Relaxed surfaces of Sr2PtAs2 (Immm)

Miller indices refer to the conventional cell with roughly a = 9.2 Å, b = 6.8 Å, c = 4.0 Å. A slab's termination, or an adsorbate's site, needn't be the most stable one. Unless it was free, the lattice is the bulk crystal's, which may come from another functional.

A (110) slab (6 As, 3 Pt and 6 Sr atoms), relaxed in r2SCAN:
15
Lattice="3.8938 0 0 1.9469 5.7335 0 0 0 29.8913" pbc="T T F"
Sr 1.947 2.209 7.853
As 1.947 5.471 8.009
Pt 3.894 4.504 9.32
As 1.947 3.429 10.636
Sr 3.894 0.782 11.045
Sr 3.894 3.637 13.276
As 1.947 1.032 13.653
Pt 0 0 14.946
As 3.894 4.701 16.238
Sr 1.947 2.097 16.616
Sr 1.947 4.952 18.846
As 3.894 2.305 19.256
Pt 1.947 1.229 20.571
As 3.894 0.263 21.882
Sr 3.894 3.524 22.038

A (031) slab (12 As, 6 Pt and 12 Sr atoms), relaxed in r2SCAN:
30
Lattice="8.1845 0 0 3.2546 7.5095 0 0 0 27.568" pbc="T T F"
Sr 6.376 0.637 8.048
As 1.174 0.813 8.511
As 5.295 3.302 8.977
Pt 3.294 2.013 9.256
Sr 6.194 6.265 9.792
Sr 8.352 3.333 9.872
As 9.386 6.199 10.297
Pt 0.075 0.101 10.789
As 2.131 1.381 11.305
Sr 3.409 4.419 11.622
Sr 5.389 1.377 11.772
As 6.525 4.294 12.418
Pt 8.644 5.694 12.696
As 10.756 7.035 13.188
Sr 8.737 2.581 13.779
Sr 5.805 6.966 13.789
As 3.787 2.512 14.38
Pt 5.898 3.853 14.872
As 8.017 5.252 15.15
Sr 5.898 0.66 15.796
Sr 2.949 5.128 15.946
As 0.972 0.656 16.263
Pt 3.028 1.936 16.779
As 5.156 3.348 17.271
Sr 6.19 6.213 17.696
Sr 8.348 3.282 17.776
Pt 7.993 0.024 18.312
As 9.248 6.245 18.591
As 1.929 1.224 19.057
Sr 4.911 1.4 19.52
